Relaxed point defects in Rb2Pd3S4 (Fmmm)

Each is one defect in a periodic cell, named by the atoms that it adds and removes. Nearby atoms may have rearranged, and its site needn't be the most stable one. Unless it was free, the lattice is the bulk crystal's, which may come from another functional.

One interstitial H atom (HPd18Rb12S24, charge +1), loosely relaxed in HSE06:
55
Lattice="0 10.6022 0 9.404 0 6.7702 9.404 0 -6.7702" pbc="T T T"
Pd 9.425 5.284 -6.606
S 9.417 3.341 -5.185
S 9.436 7.116 -5.182
Rb 9.422 10.413 -4.587
H 9.42 3.005 -3.857
Rb 6.272 0.02 -2.18
Rb 12.576 0.004 -2.183
Rb 3.153 5.317 -2.188
Rb 15.699 5.29 -2.187
Rb 9.421 5.499 -2.1
S 9.416 1.878 -1.643
S 6.249 3.584 -1.57
S 12.595 3.564 -1.568
S 9.43 8.865 -1.572
S 3.123 1.818 -1.49
S 15.717 1.79 -1.483
S 6.291 7.134 -1.548
S 12.562 7.118 -1.546
S 3.116 8.813 -1.521
S 15.736 8.788 -1.514
Pd 9.421 0.073 -0.102
Pd 7.852 2.714 -0.095
Pd 10.986 2.704 -0.094
Pd 4.739 2.677 -0.023
Pd 14.101 2.653 -0.019
Pd 12.552 5.333 -0.041
Pd 6.293 5.351 -0.041
Pd 1.591 7.937 0.026
Pd 17.269 7.924 0.031
Pd 4.725 7.973 -0.027
Pd 7.868 8.005 -0.048
Pd 10.991 8.003 -0.048
Pd 14.128 7.951 -0.021
Pd 3.168 10.599 -0.015
Pd 15.675 10.573 -0.006
Pd 1.62 2.584 0.084
Pd 17.214 2.564 0.094
S 9.416 1.847 1.411
S 9.43 8.927 1.438
S 3.249 1.747 1.526
S 15.587 1.721 1.534
S 12.519 3.539 1.458
S 6.323 3.556 1.457
S 6.316 7.132 1.475
S 12.531 7.112 1.477
S 3.169 8.83 1.498
S 15.686 8.802 1.506
Rb 6.336 0.032 2.143
Rb 12.511 0.012 2.145
Rb 9.423 5.339 2.122
Rb 15.573 5.345 2.182
Rb 3.275 5.367 2.183
Rb 9.422 10.597 4.586
S 9.409 3.496 5.398
S 9.432 6.94 5.361

One interstitial H atom (HPd18Rb12S24, atomic moments summing to 0.8 μB), loosely relaxed in HSE06:
55
Lattice="0 10.6022 0 9.404 0 6.7702 9.404 0 -6.7702" pbc="T T T"
S 9.422 7.075 -5.369
S 9.416 3.382 -5.017
Rb 9.425 10.293 -4.635
H 9.418 2.41 -4.054
Rb 6.285 0.022 -2.175
Rb 12.563 0.026 -2.175
Rb 3.148 5.332 -2.177
Rb 15.697 5.339 -2.179
Rb 9.423 5.433 -2.151
S 9.425 1.823 -1.555
S 15.658 8.894 -1.551
S 6.255 3.545 -1.519
S 12.59 3.551 -1.521
S 6.304 7.106 -1.534
S 12.546 7.108 -1.536
S 3.19 8.89 -1.547
S 9.425 8.852 -1.532
S 3.101 1.854 -1.436
S 15.74 1.858 -1.443
Pd 1.597 7.974 -0.088
Pd 17.251 7.979 -0.09
Pd 3.161 0.024 0.019
Pd 9.428 0.041 -0.033
Pd 15.682 0.029 0.013
Pd 4.721 2.677 0.034
Pd 7.856 2.688 -0.032
Pd 10.993 2.69 -0.033
Pd 14.125 2.684 0.031
Pd 6.291 5.33 -0.011
Pd 12.554 5.333 -0.011
Pd 4.735 7.983 -0.031
Pd 7.86 7.989 -0.015
Pd 10.991 7.99 -0.016
Pd 14.116 7.984 -0.033
Pd 1.582 2.632 0.131
Pd 17.26 2.638 0.121
S 9.426 1.824 1.474
S 6.318 3.552 1.508
S 12.531 3.556 1.508
S 6.295 7.116 1.495
S 12.557 7.12 1.494
S 3.154 8.806 1.483
S 15.695 8.813 1.48
S 9.426 8.875 1.488
S 3.211 1.763 1.585
S 15.635 1.768 1.58
Rb 3.122 5.366 2.141
Rb 15.722 5.372 2.14
Rb 6.301 0.019 2.168
Rb 12.549 0.025 2.168
Rb 9.425 5.333 2.215
Rb 9.424 0.049 4.569
S 9.423 7.291 5.088
S 9.426 3.361 5.316
Pd 9.417 5.362 6.518

One interstitial H atom (HPd18Rb12S24, charge -1), relaxed in HSE06:
55
Lattice="0 10.6022 0 9.404 0 6.7702 9.404 0 -6.7702" pbc="T T T"
Pd 9.356 5.556 -6.524
S 9.395 3.473 -5.432
S 9.358 7.543 -4.958
Rb 9.374 0.213 -4.595
Rb 9.372 5.316 -2.289
Rb 6.249 10.583 -2.172
Rb 12.502 10.597 -2.173
Rb 2.96 5.315 -2.062
Rb 15.769 5.334 -2.067
S 3.218 1.709 -1.558
S 15.559 1.738 -1.568
S 9.387 1.782 -1.516
S 6.28 3.539 -1.528
S 12.485 3.558 -1.532
S 6.245 7.082 -1.487
S 12.493 7.093 -1.489
S 9.367 8.822 -1.497
S 3.139 8.79 -1.433
S 15.593 8.814 -1.44
Pd 1.564 2.566 -0.139
Pd 17.221 2.582 -0.146
Pd 3.183 0.005 0.035
Pd 9.381 0.004 0.005
Pd 15.573 0.033 0.025
Pd 4.713 2.657 -0.025
Pd 7.828 2.654 -0.003
Pd 10.944 2.661 -0.005
Pd 14.06 2.68 -0.034
Pd 6.267 5.296 0.014
Pd 12.488 5.311 0.015
Pd 7.816 7.948 0.024
Pd 10.922 7.951 0.023
Pd 4.711 7.943 0.071
Pd 14.023 7.968 0.066
Pd 1.557 8.061 0.165
Pd 17.168 8.072 0.161
S 3.12 1.846 1.482
S 9.39 1.783 1.509
S 15.658 1.873 1.47
S 6.264 3.516 1.52
S 12.509 3.526 1.517
S 9.369 8.835 1.534
S 6.286 7.05 1.563
S 12.457 7.065 1.562
S 3.214 8.88 1.614
S 15.518 8.909 1.606
Rb 6.256 0.021 2.204
Rb 12.492 0.034 2.202
Rb 3.077 5.307 2.16
Rb 9.374 5.282 2.218
Rb 15.659 5.33 2.166
Rb 9.373 10.404 4.612
S 9.402 2.99 4.916
S 9.36 7.25 5.426
H 9.367 4.627 5.751
